Relaxed point defects in ScSmO3 (Ibca)

Each is one defect in a periodic cell, named by the atoms that it adds and removes. Nearby atoms may have rearranged, and its site needn't be the most stable one. Unless it was free, the lattice is the bulk crystal's, which may come from another functional.

One O vacancy (O47Sc16Sm16, charge +2), loosely relaxed in r2SCAN:
79
Lattice="-10.3075 0 0 0 -10.3645 0 0 0 10.5318" pbc="T T T"
Sm -2.563 -10.058 0
Sm -2.583 -4.863 0.004
Sm -5.137 -7.827 0.263
Sm -10.293 -2.584 0.368
O -6.807 -8.959 1.269
O -8.998 -6.74 1.347
O -3.773 -6.379 1.293
O -8.636 -3.9 1.257
O -1.602 -1.266 1.292
O -1.134 -8.781 1.373
O -3.947 -3.533 1.388
O -6.26 -1.488 1.368
O -3.955 -9.23 1.703
O -1.162 -4.082 1.718
O -9.092 -1.104 1.728
Sc -5.5 -10.36 2.643
Sc -2.607 -7.771 2.641
Sc -9.889 -5.193 2.623
Sc -7.736 -2.568 2.598
Sc -2.523 -2.537 2.638
Sc -0.42 -0.02 2.626
Sc -7.934 -8.008 2.722
Sc -4.538 -4.999 2.743
O -6.28 -4.201 3.436
O -1.197 -6.306 3.525
O -9.164 -9.322 3.593
O -3.951 -1.095 3.555
O -6.332 -8.832 3.898
O -4.027 -6.685 3.92
O -9.145 -3.674 3.881
O -1.108 -1.523 3.907
O -1.688 -9.057 3.97
O -8.668 -6.543 3.993
O -3.441 -3.857 4.016
O -6.794 -1.33 3.99
Sm -0.047 -7.784 4.931
Sm -5.159 -2.589 4.899
Sm -7.712 -10.094 5.311
Sm -2.56 -5.525 5.307
Sm -7.715 -4.899 5.264
Sm -2.572 -0.317 5.288
Sm -5.159 -7.773 5.635
Sm -10.294 -2.613 5.625
O -3.527 -9.081 6.562
O -9.177 -8.841 6.628
O -6.777 -6.478 6.583
O -1.63 -3.903 6.557
O -6.266 -3.659 6.596
O -4.037 -1.554 6.616
O -8.683 -1.305 6.557
O -1.144 -6.743 6.653
O -6.357 -9.252 6.999
O -3.958 -6.309 7.009
O -9.1 -4.084 6.984
O -1.19 -1.134 6.996
Sc -7.75 -7.826 7.852
Sc -2.574 -7.775 7.898
Sc -5.512 -5.156 7.894
Sc -0.413 -5.158 7.88
Sc -7.714 -2.57 7.88
Sc -2.564 -2.59 7.905
Sc -9.935 -0.026 7.91
Sc -4.766 -0.031 7.886
O -9.179 -6.308 8.74
O -1.192 -9.255 8.822
O -3.947 -4.059 8.823
O -6.34 -1.102 8.808
O -8.672 -9.071 9.241
O -4.043 -8.841 9.181
O -6.31 -6.658 9.247
O -6.767 -3.859 9.219
O -1.12 -3.65 9.18
O -9.152 -1.542 9.176
O -3.509 -1.282 9.238
O -1.67 -6.498 9.289
Sm -0.001 -7.791 10.169
Sm -5.142 -2.57 10.167
Sm -7.896 -5.441 10.291
Sm -7.716 -0.294 10.523

One O vacancy (O47Sc16Sm16, charge +1, atomic moments summing to 0.4 μB), relaxed in r2SCAN:
79
Lattice="-10.3075 0 0 0 -10.3645 0 0 0 10.5318" pbc="T T T"
Sm -2.584 -10.045 0.002
Sm -5.137 -7.771 0.321
Sm -10.288 -2.589 0.368
O -6.804 -8.983 1.265
O -3.6 -6.421 1.298
O -8.643 -3.9 1.265
O -1.609 -1.269 1.285
O -1.133 -8.802 1.368
O -9.098 -6.739 1.362
O -3.955 -3.558 1.373
O -6.261 -1.503 1.363
O -3.964 -9.224 1.72
O -1.168 -4.07 1.723
O -9.093 -1.107 1.724
Sc -5.511 -10.357 2.637
Sc -2.586 -7.762 2.636
Sc -9.904 -5.189 2.629
Sc -7.728 -2.578 2.609
Sc -2.537 -2.556 2.63
Sc -0.412 -0.015 2.624
Sc -7.893 -7.944 2.697
Sc -4.62 -5.055 2.683
O -1.195 -6.295 3.545
O -6.299 -4.133 3.495
O -9.146 -9.291 3.569
O -3.952 -1.095 3.552
O -6.319 -8.836 3.898
O -4.036 -6.693 3.906
O -9.155 -3.657 3.888
O -1.112 -1.528 3.906
O -1.665 -9.064 3.981
O -8.677 -6.516 3.993
O -3.474 -3.872 3.988
O -6.793 -1.316 3.99
Sm -0.034 -7.781 4.929
Sm -5.151 -2.589 4.898
Sm -7.725 -10.08 5.298
Sm -2.575 -5.509 5.29
Sm -7.714 -4.886 5.253
Sm -2.571 -0.317 5.284
Sm -5.158 -7.778 5.626
Sm -10.3 -2.605 5.629
O -6.789 -6.486 6.546
O -3.523 -9.079 6.562
O -9.184 -8.841 6.628
O -1.143 -6.731 6.644
O -1.635 -3.898 6.552
O -6.273 -3.653 6.609
O -4.032 -1.547 6.626
O -8.678 -1.307 6.556
O -6.354 -9.26 6.988
O -3.963 -6.309 6.994
O -9.107 -4.085 6.976
O -1.191 -1.129 6.995
Sc -7.736 -7.802 7.875
Sc -2.587 -7.768 7.905
Sc -5.53 -5.183 7.89
Sc -0.392 -5.168 7.89
Sc -7.724 -2.594 7.889
Sc -2.572 -2.59 7.903
Sc -9.931 -0.018 7.91
Sc -4.77 -0.016 7.9
O -1.203 -9.257 8.818
O -9.137 -6.304 8.78
O -3.954 -4.07 8.812
O -6.343 -1.119 8.806
O -8.677 -9.076 9.244
O -4.049 -8.819 9.188
O -6.297 -6.718 9.171
O -6.788 -3.891 9.227
O -1.115 -3.64 9.171
O -9.159 -1.54 9.177
O -1.653 -6.482 9.268
O -3.516 -1.289 9.25
Sm -0.007 -7.784 10.159
Sm -5.154 -2.595 10.163
Sm -7.803 -5.48 10.417
Sm -2.566 -4.854 10.527
Sm -7.712 -0.299 10.521

One Sm vacancy (O48Sc16Sm15, charge -3), loosely relaxed in r2SCAN:
79
Lattice="-10.3075 0 0 0 -10.3645 0 0 0 10.5318" pbc="T T T"
Sm -5.217 -7.836 0.366
Sm -10.162 -2.48 0.375
O -3.522 -6.481 1.253
O -8.636 -3.9 1.284
O -4.029 -3.623 1.337
O -1.612 -1.261 1.261
O -6.765 -9.081 1.351
O -1.132 -8.81 1.37
O -9.185 -6.716 1.354
O -6.244 -1.626 1.462
O -3.949 -9.261 1.715
O -6.337 -6.281 1.698
O -1.165 -4.023 1.692
O -9.208 -1.248 2.045
Sc -7.726 -7.839 2.596
Sc -2.584 -7.779 2.6
Sc -9.916 -5.154 2.621
Sc -4.771 -5.172 2.6
Sc -2.577 -2.566 2.602
Sc -7.723 -2.514 2.595
Sc -5.632 -0.009 2.551
Sc -0.369 -0.031 2.655
O -1.204 -6.277 3.528
O -3.943 -1.116 3.533
O -9.121 -9.228 3.557
O -6.307 -4.114 3.575
O -6.297 -8.796 3.937
O -4.027 -6.711 3.892
O -9.219 -3.693 3.93
O -1.164 -1.554 3.922
O -1.651 -9.049 3.992
O -8.668 -6.473 3.97
O -3.477 -3.891 3.958
O -6.779 -1.289 4.027
Sm -10.3 -7.752 4.885
Sm -5.138 -2.598 4.878
Sm -7.728 -10.033 5.263
Sm -2.574 -5.501 5.263
Sm -7.729 -4.87 5.264
Sm -2.576 -0.315 5.262
Sm -5.158 -7.751 5.641
Sm -0.009 -2.599 5.648
O -3.496 -9.046 6.532
O -8.679 -1.287 6.502
O -9.163 -8.799 6.587
O -1.121 -6.711 6.632
O -6.792 -6.475 6.554
O -1.669 -3.893 6.57
O -6.236 -3.692 6.596
O -3.985 -1.553 6.605
O -6.334 -9.233 6.965
O -3.947 -6.275 6.996
O -9.148 -4.112 6.953
O -1.206 -1.117 6.992
Sc -7.736 -7.835 7.931
Sc -2.563 -7.781 7.923
Sc -5.541 -5.153 7.905
Sc -0.379 -5.172 7.923
Sc -2.57 -2.563 7.924
Sc -7.733 -2.513 7.934
Sc -4.782 -0.029 7.871
Sc -9.824 -0.013 7.973
O -6.248 -1.248 8.484
O -1.203 -9.261 8.808
O -9.117 -6.289 8.822
O -3.984 -4.026 8.834
O -9.212 -1.628 9.067
O -8.692 -9.085 9.174
O -4.018 -8.81 9.154
O -6.275 -6.718 9.168
O -6.822 -3.901 9.243
O -1.117 -3.623 9.189
O -1.623 -6.48 9.27
O -3.536 -1.265 9.268
Sm -10.241 -7.84 10.158
Sm -5.296 -2.484 10.152
Sm -2.575 -10.026 10.529
Sm -7.729 -5.509 10.529
Sm -2.573 -4.822 10.527

One Sm vacancy (O48Sc16Sm15, charge -2, atomic moments summing to 0.8 μB), loosely relaxed in r2SCAN:
79
Lattice="-10.3075 0 0 0 -10.3645 0 0 0 10.5318" pbc="T T T"
Sm -2.581 -10.03 0
Sm -5.209 -7.834 0.364
Sm -10.167 -2.487 0.398
O -3.526 -6.478 1.249
O -6.779 -9.092 1.346
O -8.635 -3.902 1.287
O -4.037 -3.617 1.331
O -1.604 -1.258 1.265
O -1.137 -8.808 1.372
O -9.187 -6.716 1.352
O -6.258 -1.623 1.455
O -3.956 -9.258 1.718
O -6.343 -6.291 1.7
O -1.164 -4.02 1.693
O -9.2 -1.253 2.061
Sc -7.745 -7.825 2.6
Sc -2.587 -7.772 2.604
Sc -9.919 -5.157 2.623
Sc -4.773 -5.171 2.596
Sc -2.583 -2.565 2.601
Sc -7.717 -2.541 2.615
Sc -5.619 -0.015 2.564
Sc -0.386 -0.016 2.666
O -1.203 -6.279 3.528
O -3.947 -1.113 3.528
O -9.125 -9.23 3.557
O -6.312 -4.111 3.571
O -6.297 -8.801 3.919
O -4.029 -6.706 3.89
O -9.214 -3.693 3.929
O -1.166 -1.551 3.919
O -1.652 -9.051 3.991
O -8.67 -6.478 3.969
O -3.48 -3.888 3.955
O -6.772 -1.289 4.028
Sm 0 -7.75 4.89
Sm -5.137 -2.599 4.882
Sm -7.728 -10.04 5.26
Sm -2.573 -5.494 5.263
Sm -7.73 -4.877 5.261
Sm -2.58 -0.315 5.261
Sm -5.15 -7.754 5.629
Sm -0.013 -2.604 5.64
O -3.498 -9.05 6.536
O -8.69 -1.286 6.506
O -9.162 -8.796 6.605
O -1.12 -6.708 6.637
O -6.79 -6.48 6.553
O -1.664 -3.892 6.578
O -6.24 -3.693 6.598
O -3.985 -1.552 6.611
O -6.333 -9.232 6.967
O -3.948 -6.278 6.993
O -9.14 -4.108 6.962
O -1.203 -1.115 6.997
Sc -7.702 -7.816 7.916
Sc -2.567 -7.771 7.923
Sc -5.532 -5.155 7.907
Sc -0.373 -5.175 7.924
Sc -2.573 -2.565 7.926
Sc -7.711 -2.541 7.898
Sc -9.856 -0.003 7.943
Sc -4.766 -0.015 7.866
O -6.258 -1.252 8.469
O -1.199 -9.257 8.809
O -9.108 -6.311 8.818
O -3.98 -4.023 8.835
O -9.199 -1.608 9.074
O -8.691 -9.108 9.161
O -4.015 -8.807 9.154
O -6.273 -6.72 9.167
O -6.82 -3.899 9.238
O -1.096 -3.61 9.197
O -1.616 -6.478 9.276
O -3.545 -1.261 9.264
Sm -10.256 -7.833 10.168
Sm -5.29 -2.486 10.151
Sm -7.727 -5.507 10.529
Sm -2.57 -4.823 10.53

One Sc vacancy (O48Sc15Sm16, charge -3), loosely relaxed in r2SCAN:
79
Lattice="-10.3075 0 0 0 -10.3645 0 0 0 10.5318" pbc="T T T"
Sm -2.559 -10.026 0.015
Sm -7.799 -5.488 0.016
Sm -2.513 -4.864 0.023
Sm -7.697 -0.295 0.057
Sm -5.184 -7.725 0.408
Sm -10.29 -2.566 0.373
O -9.612 -6.321 1.119
O -6.556 -9.21 1.232
O -3.41 -6.479 1.271
O -8.636 -3.803 1.253
O -3.954 -3.598 1.342
O -1.65 -1.295 1.269
O -1.061 -8.849 1.377
O -6.099 -5.879 1.351
O -6.298 -1.649 1.356
O -3.868 -9.227 1.719
O -9.125 -1.075 1.703
O -1.212 -3.996 1.756
Sc -2.575 -7.773 2.632
Sc -4.742 -5.133 2.586
Sc -7.729 -2.592 2.632
Sc -2.575 -2.591 2.634
Sc -5.462 -0.006 2.591
Sc -9.996 -5.175 2.674
Sc -0.408 -0.048 2.68
O -1.284 -6.318 3.545
O -3.939 -1.185 3.509
O -6.332 -4.107 3.565
O -9.358 -9.667 3.915
O -4.09 -6.697 3.889
O -9.16 -3.532 3.909
O -1.195 -1.583 3.925
O -1.742 -9.067 3.994
O -8.901 -6.336 4.034
O -3.5 -3.887 3.997
O -6.824 -1.38 4.012
O -5.846 -9.226 4.145
Sm -10.276 -7.819 4.856
Sm -5.168 -2.612 4.893
Sm -7.762 -4.886 5.21
Sm -2.642 -0.316 5.244
Sm -7.655 -10.058 5.251
Sm -2.589 -5.52 5.25
Sm -5.141 -7.784 5.645
Sm -10.281 -2.532 5.634
O -6.791 -6.471 6.518
O -1.639 -3.879 6.521
O -3.512 -9.086 6.595
O -1.133 -6.754 6.599
O -6.278 -3.652 6.637
O -8.628 -1.262 6.576
O -9.142 -8.805 6.661
O -4.049 -1.546 6.653
O -3.945 -6.296 7.01
O -9.116 -4.041 6.975
O -1.206 -1.091 6.985
O -6.327 -9.22 7.102
Sc -0.375 -5.201 7.849
Sc -9.897 -10.338 7.901
Sc -4.775 -10.345 7.947
Sc -7.73 -7.773 7.898
Sc -2.575 -7.773 7.899
Sc -5.562 -5.208 7.897
Sc -7.728 -2.591 7.898
Sc -2.575 -2.591 7.9
O -9.131 -6.326 8.698
O -1.207 -9.251 8.785
O -3.945 -4.091 8.812
O -6.341 -1.14 8.825
O -6.316 -6.742 9.135
O -1.1 -3.637 9.147
O -4.018 -8.792 9.198
O -1.639 -6.458 9.203
O -6.831 -3.919 9.221
O -9.178 -1.53 9.16
O -8.666 -9.076 9.279
O -3.511 -1.303 9.278
Sm -0.013 -7.766 10.151
Sm -5.176 -2.652 10.164

One Sc vacancy (O48Sc15Sm16, charge -2, atomic moments summing to 0.9 μB), loosely relaxed in r2SCAN:
79
Lattice="-10.3075 0 0 0 -10.3645 0 0 0 10.5318" pbc="T T T"
Sm -2.564 -10.032 0.006
Sm -7.795 -5.484 0.005
Sm -2.512 -4.864 0.019
Sm -7.692 -0.295 0.052
Sm -5.174 -7.725 0.4
Sm -10.302 -2.566 0.366
O -9.631 -6.295 1.111
O -6.539 -9.215 1.239
O -3.417 -6.476 1.276
O -8.644 -3.806 1.256
O -3.957 -3.599 1.341
O -1.649 -1.288 1.27
O -1.064 -8.839 1.374
O -6.1 -5.879 1.358
O -6.296 -1.651 1.356
O -3.864 -9.233 1.721
O -9.122 -1.077 1.709
O -1.217 -3.99 1.755
Sc -2.575 -7.773 2.633
Sc -4.732 -5.126 2.59
Sc -7.729 -2.591 2.633
Sc -2.575 -2.591 2.633
Sc -5.447 -0.03 2.584
Sc -10.011 -5.151 2.682
Sc -0.419 -0.056 2.675
O -1.287 -6.313 3.544
O -3.933 -1.192 3.51
O -6.335 -4.105 3.557
O -9.358 -9.667 3.908
O -4.087 -6.707 3.891
O -9.162 -3.531 3.91
O -1.194 -1.583 3.926
O -1.734 -9.07 3.99
O -8.918 -6.33 4.027
O -3.502 -3.894 3.996
O -6.815 -1.377 4.01
O -5.826 -9.251 4.155
Sm -10.283 -7.82 4.866
Sm -5.156 -2.615 4.899
Sm -7.766 -4.885 5.213
Sm -2.639 -0.318 5.247
Sm -7.661 -10.063 5.261
Sm -2.586 -5.513 5.26
Sm -10.287 -2.534 5.634
Sm -5.14 -7.783 5.657
O -6.796 -6.473 6.518
O -1.638 -3.881 6.526
O -3.511 -9.088 6.597
O -1.134 -6.754 6.6
O -6.281 -3.654 6.636
O -8.631 -1.264 6.576
O -9.142 -8.806 6.659
O -4.048 -1.547 6.651
O -3.947 -6.295 7.008
O -9.118 -4.043 6.979
O -1.205 -1.09 6.99
O -6.329 -9.223 7.096
Sc -4.77 -10.351 7.946
Sc -9.896 -10.342 7.9
Sc -7.729 -7.773 7.899
Sc -2.575 -7.773 7.899
Sc -5.562 -5.204 7.898
Sc -0.382 -5.194 7.852
Sc -7.728 -2.591 7.899
Sc -2.575 -2.59 7.899
O -9.129 -6.323 8.701
O -1.204 -9.251 8.79
O -3.946 -4.092 8.807
O -6.34 -1.139 8.82
O -6.316 -6.74 9.139
O -1.103 -3.634 9.146
O -4.017 -8.792 9.198
O -1.64 -6.458 9.201
O -6.827 -3.917 9.222
O -9.177 -1.527 9.162
O -8.662 -9.073 9.28
O -3.513 -1.3 9.273
Sm -0.011 -7.763 10.141
Sm -5.17 -2.649 10.164

One interstitial O atom (O49Sc16Sm16, charge -2), loosely relaxed in r2SCAN:
81
Lattice="-10.3075 0 0 0 -10.3645 0 0 0 10.5318" pbc="T T T"
Sm -2.615 -10.044 0.034
Sm -7.734 -5.479 -0.001
Sm -0.007 -2.584 0.345
Sm -5.175 -7.776 0.389
O -8.701 -3.888 1.247
O -6.825 -9.064 1.275
O -9.229 -6.677 1.348
O -3.517 -6.482 1.29
O -4.05 -3.697 1.342
O -6.268 -1.531 1.334
O -1.634 -1.306 1.261
O -1.135 -8.827 1.383
O -6.36 -6.256 1.705
O -1.196 -4.097 1.689
O -9.125 -1.086 1.655
O -3.99 -9.215 1.797
Sc -7.799 -7.773 2.629
Sc -9.963 -5.183 2.638
Sc -7.738 -2.589 2.575
Sc -2.602 -2.628 2.614
Sc -0.388 -0.017 2.646
Sc -2.591 -7.758 2.658
Sc -4.788 -5.164 2.66
Sc -5.539 -10.323 2.777
O -3.946 -1.257 3.266
O -6.356 -4.024 3.522
O -9.143 -9.279 3.561
O -1.227 -6.303 3.569
O -6.436 -8.571 3.849
O -4.028 -6.733 3.928
O -9.199 -3.651 3.875
O -1.167 -1.555 3.892
O -6.99 -1.292 3.887
O -1.675 -9.091 3.993
O -8.746 -6.46 3.984
O -3.552 -3.891 4.014
Sm -0.017 -7.813 4.921
Sm -5.211 -2.438 4.886
O -5.149 -10.357 5.229
Sm -7.709 -4.872 5.224
Sm -2.743 -0.34 5.191
Sm -7.566 -10.025 5.326
Sm -2.596 -5.491 5.299
Sm -5.093 -7.928 5.632
Sm -10.287 -2.551 5.605
O -6.753 -6.474 6.509
O -1.564 -3.901 6.539
O -8.631 -1.272 6.536
O -3.325 -9.083 6.645
O -9.138 -8.811 6.632
O -1.108 -6.715 6.648
O -6.273 -3.633 6.595
O -3.886 -1.773 6.68
O -3.947 -6.343 7.001
O -9.079 -4.062 6.956
O -1.166 -1.088 6.963
O -6.354 -9.118 7.247
Sc -4.758 -0.039 7.764
Sc -9.917 -10.349 7.878
Sc -7.698 -7.741 7.908
Sc -5.516 -5.201 7.864
Sc -0.343 -5.183 7.884
Sc -7.711 -2.602 7.869
Sc -2.511 -2.587 7.891
Sc -2.57 -7.78 7.952
O -6.315 -1.149 8.735
O -9.108 -6.27 8.833
O -3.945 -4.107 8.819
O -1.18 -9.282 8.872
O -9.166 -1.539 9.143
O -4.033 -8.829 9.198
O -6.255 -6.672 9.181
O -6.787 -3.884 9.235
O -1.081 -3.685 9.173
O -8.668 -9.06 9.262
O -1.603 -6.478 9.276
O -3.483 -1.298 9.253
Sm -5.131 -2.589 10.141
Sm -10.298 -7.783 10.178
Sm -2.57 -4.889 10.526
Sm -7.691 -0.319 10.499

One interstitial O atom (O49Sc16Sm16, charge -1, atomic moments summing to 0.9 μB), loosely relaxed in r2SCAN:
81
Lattice="-10.3075 0 0 0 -10.3645 0 0 0 10.5318" pbc="T T T"
Sm -2.583 -10.039 0.039
Sm -2.574 -4.88 -0.001
Sm -5.17 -7.752 0.383
Sm -0.003 -2.575 0.353
O -6.818 -9.067 1.245
O -9.221 -6.684 1.348
O -3.514 -6.472 1.296
O -8.683 -3.88 1.254
O -6.274 -1.527 1.314
O -1.634 -1.302 1.276
O -1.125 -8.822 1.391
O -4.042 -3.676 1.356
O -6.359 -6.254 1.71
O -1.197 -4.079 1.705
O -9.119 -1.092 1.68
O -3.984 -9.217 1.758
Sc -5.57 -10.334 2.624
Sc -7.783 -7.776 2.623
Sc -9.953 -5.18 2.638
Sc -7.741 -2.585 2.59
Sc -2.602 -2.613 2.619
Sc -0.385 -0.013 2.647
Sc -2.586 -7.753 2.656
Sc -4.786 -5.163 2.657
O -3.969 -1.201 3.333
O -6.356 -4.022 3.534
O -9.133 -9.273 3.561
O -1.218 -6.298 3.562
O -6.397 -8.642 3.826
O -4.029 -6.726 3.924
O -9.184 -3.639 3.88
O -1.163 -1.553 3.899
O -6.897 -1.259 3.88
O -1.676 -9.084 4.003
O -8.725 -6.464 3.973
O -3.544 -3.88 4.016
Sm -0.013 -7.803 4.912
Sm -5.194 -2.491 4.896
Sm -7.714 -4.875 5.234
Sm -2.689 -0.344 5.216
O -5.147 -10.363 5.252
Sm -7.617 -10.02 5.307
Sm -2.59 -5.489 5.289
Sm -5.11 -7.874 5.627
Sm -10.291 -2.563 5.611
O -6.76 -6.485 6.508
O -1.581 -3.899 6.549
O -8.63 -1.28 6.523
O -3.412 -9.109 6.648
O -9.142 -8.811 6.625
O -1.122 -6.726 6.644
O -6.275 -3.64 6.6
O -3.915 -1.717 6.7
O -3.948 -6.343 6.99
O -9.088 -4.068 6.961
O -1.173 -1.093 6.963
O -6.336 -9.167 7.185
Sc -9.919 -10.352 7.876
Sc -7.702 -7.753 7.903
Sc -2.565 -7.782 7.937
Sc -5.519 -5.202 7.868
Sc -0.352 -5.185 7.885
Sc -7.718 -2.61 7.869
Sc -2.524 -2.589 7.899
Sc -4.734 -0.03 7.903
O -1.186 -9.273 8.845
O -9.108 -6.286 8.819
O -3.946 -4.11 8.814
O -6.323 -1.147 8.769
O -9.178 -1.544 9.134
O -8.67 -9.064 9.247
O -4.031 -8.837 9.212
O -6.264 -6.689 9.168
O -6.792 -3.894 9.229
O -1.087 -3.68 9.175
O -1.623 -6.484 9.271
O -3.487 -1.297 9.28
Sm -5.136 -2.611 10.142
Sm -10.301 -7.79 10.17
Sm -7.733 -5.485 10.527
Sm -7.723 -0.325 10.488

One interstitial Sm atom (O48Sc16Sm17, charge +3), loosely relaxed in r2SCAN:
81
Lattice="-10.3075 0 0 0 -10.3645 0 0 0 10.5318" pbc="T T T"
Sm -7.824 -5.571 0.029
Sm -7.833 -0.356 0.03
Sm -2.595 -5.009 0.055
Sm -5.14 -7.846 0.265
Sm -0.034 -2.654 0.368
O -0.723 -9.145 1.072
O -6.87 -9.064 1.267
O -9.846 -6.57 1.263
O -8.699 -3.953 1.34
O -1.667 -1.338 1.296
O -4.236 -9.668 1.403
O -3.053 -7.074 1.385
O -4.033 -3.775 1.417
O -6.405 -1.68 1.377
O -6.287 -6.334 1.681
O -1.254 -4.059 1.806
O -9.126 -1.215 1.764
Sc -1.187 -7.449 2.118
Sc -2.499 -2.68 2.632
Sc -5.752 -0.191 2.56
Sc -0.321 -0.134 2.602
Sc -9.904 -5.02 2.726
Sc -7.802 -2.617 2.681
Sc -7.578 -7.855 2.769
Sc -4.973 -5.033 2.768
Sm -3.697 -8.521 3.296
O -8.993 -9.211 3.571
O -1.484 -8.957 3.646
O -6.404 -3.982 3.631
O -1.095 -6.142 3.693
O -4.102 -0.622 3.805
O -6.113 -8.786 3.89
O -8.611 -6.435 3.915
O -9.19 -3.572 3.982
O -1.182 -1.523 3.955
O -6.864 -1.296 3.982
O -4.398 -6.476 4.072
O -3.556 -3.734 4.075
Sm -10.236 -7.732 4.971
Sm -5.164 -2.453 4.994
Sm -7.709 -10.077 5.324
Sm -2.656 -5.477 5.306
Sm -7.748 -4.817 5.334
Sm -2.471 -0.3 5.442
Sm -0.054 -2.624 5.698
O -3.181 -8.609 5.904
Sm -5.276 -7.674 5.889
O -9.178 -8.848 6.623
O -1.085 -6.641 6.61
O -1.704 -3.914 6.619
O -8.685 -1.304 6.569
O -6.901 -6.401 6.658
O -6.282 -3.579 6.689
O -4.003 -1.425 6.701
O -6.332 -9.311 7.027
O -9.147 -4.053 7.04
O -4.013 -6.238 7.09
O -1.2 -1.219 7.124
Sc -2.56 -7.738 7.778
Sc -7.753 -7.778 7.934
Sc -0.427 -5.168 7.9
Sc -9.907 -0.079 7.873
Sc -5.585 -5.147 7.988
Sc -2.608 -2.661 8.001
Sc -7.791 -2.646 7.954
Sc -4.934 -0.161 8.046
O -1.256 -9.253 8.586
O -9.084 -6.316 8.754
O -3.997 -4.142 8.936
O -6.42 -1.197 8.905
O -4.039 -8.877 8.968
O -8.642 -9.164 9.172
O -6.322 -6.781 9.209
O -1.693 -6.492 9.163
O -9.238 -1.592 9.192
O -6.869 -3.972 9.327
O -1.229 -3.716 9.268
O -3.587 -1.361 9.321
Sm -0.004 -7.85 9.842
Sm -5.19 -2.681 10.258
Sm -2.549 -10.097 10.425

One interstitial Sm atom (O48Sc16Sm17, charge +2, atomic moments summing to 0.5 μB), loosely relaxed in r2SCAN:
81
Lattice="-10.3075 0 0 0 -10.3645 0 0 0 10.5318" pbc="T T T"
Sm -7.805 -5.557 0.033
Sm -7.865 -0.346 0.035
Sm -2.598 -5.023 0.052
Sm -5.141 -7.861 0.272
Sm -0.04 -2.666 0.361
O -0.679 -9.185 1.045
O -6.882 -9.048 1.252
O -3.022 -7.119 1.349
O -9.762 -6.618 1.295
O -1.683 -1.365 1.279
O -4.245 -9.696 1.383
O -8.709 -3.967 1.354
O -4.048 -3.8 1.416
O -6.429 -1.679 1.381
O -6.277 -6.319 1.676
O -1.254 -4.1 1.799
O -9.142 -1.237 1.781
Sc -1.159 -7.494 2.105
Sc -2.506 -2.708 2.622
Sc -5.786 -0.174 2.559
Sc -0.332 -0.159 2.629
Sc -7.815 -2.624 2.69
Sc -7.631 -7.832 2.758
Sc -9.898 -5.049 2.751
Sc -4.998 -5.024 2.787
Sm -3.713 -8.55 3.294
O -9.016 -9.185 3.501
O -1.532 -8.982 3.575
O -1.096 -6.192 3.685
O -6.427 -3.973 3.652
O -4.138 -0.573 3.815
O -6.156 -8.773 3.882
O -1.262 -1.607 3.932
O -4.383 -6.482 4.047
O -8.621 -6.439 3.951
O -9.205 -3.578 3.998
O -6.888 -1.285 3.982
O -3.59 -3.74 4.07
Sm -10.302 -7.823 5.013
Sm -5.166 -2.418 5
Sm -7.75 -10.049 5.298
Sm -2.648 -5.474 5.285
Sm -7.759 -4.825 5.357
Sm -2.416 -0.289 5.462
Sm -0.037 -2.57 5.708
O -3.179 -8.598 5.89
Sm -5.271 -7.669 5.855
O -1.092 -6.637 6.61
O -1.692 -3.913 6.599
O -8.63 -1.289 6.595
O -9.049 -8.702 6.652
O -6.852 -6.375 6.678
O -6.28 -3.56 6.694
O -3.99 -1.43 6.711
O -6.303 -9.314 7.005
O -9.148 -4.029 7.048
O -4.004 -6.226 7.072
O -1.221 -1.282 7.227
Sc -2.563 -7.73 7.761
Sc -9.92 -0.037 7.807
Sc -7.718 -7.765 7.942
Sc -0.425 -5.158 7.891
Sc -5.572 -5.133 7.987
Sc -2.602 -2.659 7.994
Sc -7.791 -2.62 7.971
Sc -4.928 -0.158 8.04
O -1.246 -9.229 8.559
O -9.072 -6.296 8.768
O -6.419 -1.176 8.929
O -4.028 -8.873 8.962
O -4.004 -4.149 8.959
O -8.632 -9.151 9.167
O -6.281 -6.75 9.227
O -1.682 -6.494 9.158
O -9.248 -1.585 9.198
O -6.863 -3.952 9.337
O -1.225 -3.74 9.271
O -3.588 -1.363 9.327
Sm -10.296 -7.847 9.841
Sm -5.188 -2.664 10.272
Sm -2.534 -10.105 10.415
